Relaxed surfaces of GaNi3N (Pm-3m)

Miller indices refer to the conventional cell with roughly a = 3.7 Å. A slab's termination, or an adsorbate's site, needn't be the most stable one. Unless it was free, the lattice is the bulk crystal's, which may come from another functional.

A (100) slab (4 Ga, 4 N and 12 Ni atoms), relaxed in r2SCAN with the first 10 atoms held:
20
Lattice="3.7449 0 0 0 3.7449 0 0 0 27.0871" pbc="T T F"
Ga 0 0 10.735
Ni 1.872 1.872 10.735
Ni 1.872 0 12.607
Ni 0 1.872 12.607
N 1.872 1.872 12.607
Ga 0 0 14.48
Ni 1.872 1.872 14.48
Ni 1.872 0 16.352
Ni 0 1.872 16.352
N 1.872 1.872 16.352
Ga 0 0 6.935
Ni 1.872 1.872 7.017
N 1.872 1.872 8.838
Ni 1.872 0 8.911
Ni 0 1.872 8.911
Ni 1.872 1.872 18.221
Ga 0 0 18.268
Ni 1.872 0 19.937
Ni 0 1.872 19.937
N 1.872 1.872 20.141

A (310) slab (18 Ga, 18 N and 54 Ni atoms), relaxed in r2SCAN with the first 34 atoms held:
90
Lattice="7.4898 0 0 0 11.8424 0 0 0 24.6381" pbc="T T F"
Ni 1.872 1.776 10.543
Ni 5.617 1.776 10.543
Ni 1.872 7.698 10.543
Ni 5.617 7.698 10.543
Ni 0 0 11.135
N 1.872 0 11.135
Ni 3.745 0 11.135
N 5.617 0 11.135
Ga 0 5.921 11.135
Ga 3.745 5.921 11.135
Ni 1.872 4.145 11.727
Ni 5.617 4.145 11.727
Ni 1.872 10.066 11.727
Ni 5.617 10.066 11.727
Ga 0 2.368 12.319
Ga 3.745 2.368 12.319
Ni 0 8.29 12.319
N 1.872 8.29 12.319
Ni 3.745 8.29 12.319
N 5.617 8.29 12.319
Ni 1.872 0.592 12.911
Ni 5.617 0.592 12.911
Ni 1.872 6.513 12.911
Ni 5.617 6.513 12.911
Ni 0 4.737 13.503
N 1.872 4.737 13.503
Ni 3.745 4.737 13.503
N 5.617 4.737 13.503
Ga 0 10.658 13.503
Ga 3.745 10.658 13.503
Ni 1.872 2.961 14.095
Ni 5.617 2.961 14.095
Ni 1.872 8.882 14.095
Ni 5.617 8.882 14.095
Ni 5.617 5.759 7.356
Ga 0.128 4.558 7.513
Ga 3.617 4.558 7.513
Ni 1.872 0.584 7.595
N 1.872 10.627 7.63
N 5.617 10.616 7.623
Ni 3.785 10.727 7.786
Ni 7.449 10.727 7.786
Ni 1.872 3.016 8.174
Ni 5.617 3.236 8.179
Ga 3.93 1.413 8.298
Ga 7.305 1.413 8.298
Ni 1.872 8.894 8.298
Ni 5.617 8.994 8.428
N 5.617 7.089 8.624
Ni 0.008 7.014 8.746
Ni 3.737 7.014 8.746
N 1.872 7.11 8.695
Ni 1.872 5.319 9.247
Ni 5.617 11.493 9.251
Ni 1.872 10.959 9.518
Ni 5.617 5.425 9.685
N 1.872 3.544 9.935
Ga 3.755 9.418 9.943
Ga 7.479 9.418 9.943
N 5.617 3.571 9.959
Ni 0.007 3.517 10.078
Ni 3.738 3.517 10.078
Ni 3.752 1.22 14.56
Ni 7.483 1.22 14.56
N 1.872 1.166 14.68
N 5.617 1.193 14.703
Ga 0.011 7.161 14.696
Ga 3.734 7.161 14.696
Ni 1.872 11.154 14.953
Ni 5.617 5.62 15.12
Ni 1.872 5.087 15.387
Ni 5.617 11.26 15.392
N 5.617 9.469 15.943
Ni 3.753 9.565 15.892
Ni 7.482 9.565 15.892
N 1.872 9.49 16.014
Ni 1.872 7.585 16.21
Ga 0.185 3.324 16.34
Ga 3.56 3.324 16.34
Ni 5.617 7.685 16.34
Ni 1.872 1.501 16.46
Ni 5.617 1.721 16.465
Ni 0.04 5.852 16.852
Ni 3.704 5.852 16.852
Ni 5.617 4.152 17.043
N 1.872 5.963 17.015
N 5.617 5.952 17.008
Ga 3.872 0.179 17.125
Ga 7.362 0.179 17.125
Ni 1.872 10.82 17.282

A (110) slab (12 Ga, 12 N and 36 Ni atoms), relaxed in r2SCAN with the first 26 atoms held:
60
Lattice="3.7449 0 0 0 10.5921 0 0 0 29.8682" pbc="T T F"
Ni 0 0 12.286
N 1.872 0 12.286
Ga 0 2.648 12.286
Ni 0 5.296 12.286
N 1.872 5.296 12.286
Ga 0 7.944 12.286
Ni 1.872 1.324 13.61
Ni 1.872 3.972 13.61
Ni 1.872 6.62 13.61
Ni 1.872 9.268 13.61
Ga 0 0 14.934
Ni 0 2.648 14.934
N 1.872 2.648 14.934
Ga 0 5.296 14.934
Ni 0 7.944 14.934
N 1.872 7.944 14.934
Ni 1.872 1.324 16.258
Ni 1.872 3.972 16.258
Ni 1.872 6.62 16.258
Ni 1.872 9.268 16.258
Ni 0 0 17.582
N 1.872 0 17.582
Ga 0 2.648 17.582
Ni 0 5.296 17.582
N 1.872 5.296 17.582
Ga 0 7.944 17.582
N 1.872 0.069 7.046
Ga 0 8.022 7.116
Ni 0 10.492 7.129
Ga 0 5.366 8.031
Ni 1.872 6.776 8.201
Ni 1.872 9.26 8.264
Ni 1.872 1.117 8.523
Ni 1.872 4.245 8.655
Ni 0 2.658 9.638
N 1.872 2.703 9.584
Ga 0 0.01 9.662
N 1.872 7.898 9.655
Ni 0 7.998 9.785
Ni 1.872 9.309 10.94
Ni 1.872 1.351 10.996
Ni 1.872 3.829 11.131
Ni 1.872 6.717 11.083
Ni 1.872 3.829 18.737
Ni 1.872 6.717 18.785
Ni 1.872 1.351 18.873
Ni 1.872 9.309 18.929
Ni 0 7.998 20.083
Ga 0 0.01 20.206
Ni 0 2.658 20.23
N 1.872 7.898 20.214
N 1.872 2.703 20.284
Ni 1.872 4.245 21.213
Ni 1.872 1.117 21.345
Ni 1.872 9.26 21.604
Ni 1.872 6.776 21.668
Ga 0 5.366 21.837
Ni 0 10.492 22.739
N 1.872 0.069 22.823
Ga 0 8.022 22.752

A (111) slab (12 Ga, 12 N and 36 Ni atoms), relaxed in r2SCAN with the first 22 atoms held:
60
Lattice="5.2961 0 0 0 9.1731 0 0 0 26.9527" pbc="T T F"
N 0 3.058 11.314
N 2.648 7.644 11.314
Ni 0 1.529 12.395
Ga 2.648 1.529 12.395
Ni 1.324 3.822 12.395
Ni 3.972 3.822 12.395
Ga 0 6.115 12.395
Ni 2.648 6.115 12.395
Ni 1.324 8.409 12.395
Ni 3.972 8.409 12.395
N 0 0 13.476
N 2.648 4.587 13.476
Ni 1.324 0.764 14.557
Ni 3.972 0.764 14.557
Ga 0 3.058 14.557
Ni 2.648 3.058 14.557
Ni 1.324 5.351 14.557
Ni 3.972 5.351 14.557
Ni 0 7.644 14.557
Ga 2.648 7.644 14.557
N 2.648 1.529 15.638
N 0 6.115 15.638
N 0 0.038 7.151
Ga 0 3.321 7.937
Ga 2.648 7.454 7.929
Ni 0 7.675 8.075
Ni 1.361 0.449 8.193
Ni 3.936 0.449 8.193
Ni 2.648 3.203 8.278
Ni 1.423 5.37 8.269
Ni 3.873 5.37 8.269
N 2.648 1.524 9.04
N 0 6.119 9.131
Ni 1.315 2.262 10.223
Ni 3.981 2.262 10.223
Ga 2.648 4.589 10.248
Ga 0 0.015 10.263
Ni 0 4.629 10.318
Ni 1.246 6.931 10.334
Ni 4.05 6.931 10.334
Ni 2.648 0.078 10.356
Ni 0 4.509 16.597
Ni 1.402 6.828 16.618
Ni 3.894 6.828 16.618
Ni 2.648 9.131 16.634
Ni 1.333 2.324 16.73
Ni 3.963 2.324 16.73
Ga 2.648 4.571 16.69
Ga 0 9.17 16.704
N 2.648 7.641 17.822
N 0 3.063 17.913
Ni 0 1.383 18.675
Ni 1.225 8.39 18.684
Ni 4.071 8.39 18.684
Ni 1.288 4.138 18.76
Ni 4.009 4.138 18.76
Ni 2.648 6.085 18.877
Ga 2.648 1.266 19.016
Ga 0 6.306 19.024
N 2.648 4.549 19.801
